Relaxed structures: I-42m Cu2CdSnTe4(001) on I-42m Cu2CdGeTe4(001)

1 cell of Cu2CdSnTe4(001) on 1 of Cu2CdGeTe4(001), with [010] along [100]; the film is strained by −1.0% and −1.0% in the plane and +1.4% along its normal. The learned potential PET-MAD placed the film on the substrate, for up to three pairs of terminations. DFT then relaxed up to 6 Å on each side of the interface, with the rest of the substrate held and the rest of the film rigid, and the same atoms of each slab alone.

The interface (8 Cd, 16 Cu, 4 Ge, 4 Sn and 32 Te atoms), relaxed in r2SCAN+rVV10:
64
Lattice="6.1527 0 0 0 6.1527 0 0 0 60.48" pbc="T T F"
Cu 3.08 0.031 7.125
Te 4.927 1.585 7.165
Te 1.264 4.595 7.167
Cd 3.074 3.067 8.74
Ge 6.15 6.15 8.856
Te 1.471 1.457 10.466
Te 4.674 4.692 10.464
Cu 3.076 0 11.798
Cu 0 3.076 11.798
Te 4.527 1.626 13.139
Te 1.626 4.527 13.139
Cd 0 0 14.783
Ge 3.076 3.076 14.783
Te 1.626 1.626 16.427
Te 4.527 4.527 16.427
Cu 3.076 0 17.767
Cu 0 3.076 17.767
Te 4.702 1.45 19.108
Te 1.45 4.702 19.108
Ge 0 0 20.752
Cd 3.076 3.076 20.752
Te 1.45 1.45 22.396
Te 4.702 4.702 22.396
Cu 3.076 0 23.736
Cu 0 3.076 23.736
Te 4.526 1.625 25.074
Te 1.633 4.518 25.076
Ge 3.074 3.065 26.72
Cd 6.15 6.144 26.695
Te 1.611 1.606 28.347
Te 4.537 4.527 28.346
Cu 0.002 3.069 29.694
Cu 3.081 6.147 29.686
Te 4.64 1.504 31.048
Te 1.519 4.632 31.043
Cd 3.07 3.063 32.792
Sn 6.149 6.136 32.821
Te 1.527 1.516 34.571
Te 4.619 4.605 34.573
Cu 6.151 3.059 35.934
Cu 3.076 6.136 35.928
Te 4.593 1.537 37.289
Te 1.547 4.595 37.287
Sn 3.067 3.065 39.061
Cd 6.145 6.14 39.061
Te 1.547 1.532 40.833
Te 4.601 4.584 40.834
Cu -0.001 3.06 42.19
Cu 3.075 6.136 42.196
Te 4.624 1.519 43.549
Te 1.517 4.613 43.551
Cd 3.069 3.063 45.324
Sn 6.144 6.141 45.323
Te 1.524 1.507 47.096
Te 4.623 4.608 47.095
Cu 6.151 3.059 48.458
Cu 3.076 6.136 48.452
Te 4.617 1.529 49.805
Te 1.531 4.595 49.803
Sn 3.067 3.062 51.554
Cd 6.147 6.136 51.638
Cu 6.149 3.043 53.349
Te 1.758 1.389 53.354
Te 4.398 4.711 53.355

The strained slab of I-42m Cu2CdSnTe4(001) alone (4 Cd, 8 Cu, 4 Sn and 16 Te atoms), relaxed in r2SCAN+rVV10:
32
Lattice="6.1527 0 0 0 6.1527 0 0 0 35.84" pbc="T T F"
Cu 3.076 0.005 6.764
Te 4.833 1.656 6.756
Te 1.334 4.49 6.755
Cd 3.072 3.059 8.487
Sn 6.148 6.139 8.568
Te 1.542 1.518 10.312
Te 4.605 4.601 10.311
Cu 6.151 3.059 11.661
Cu 3.076 6.136 11.655
Te 4.593 1.537 13.016
Te 1.547 4.595 13.014
Sn 3.067 3.065 14.788
Cd 6.145 6.14 14.789
Te 1.547 1.532 16.56
Te 4.601 4.584 16.561
Cu -0.001 3.06 17.917
Cu 3.075 6.136 17.923
Te 4.624 1.519 19.276
Te 1.517 4.613 19.278
Cd 3.069 3.063 21.051
Sn 6.144 6.141 21.051
Te 1.524 1.507 22.824
Te 4.623 4.608 22.823
Cu 6.151 3.059 24.186
Cu 3.076 6.136 24.18
Te 4.617 1.529 25.532
Te 1.531 4.595 25.531
Sn 3.067 3.062 27.281
Cd 6.147 6.136 27.366
Te 1.758 1.389 29.081
Cu 6.149 3.043 29.076
Te 4.398 4.711 29.082
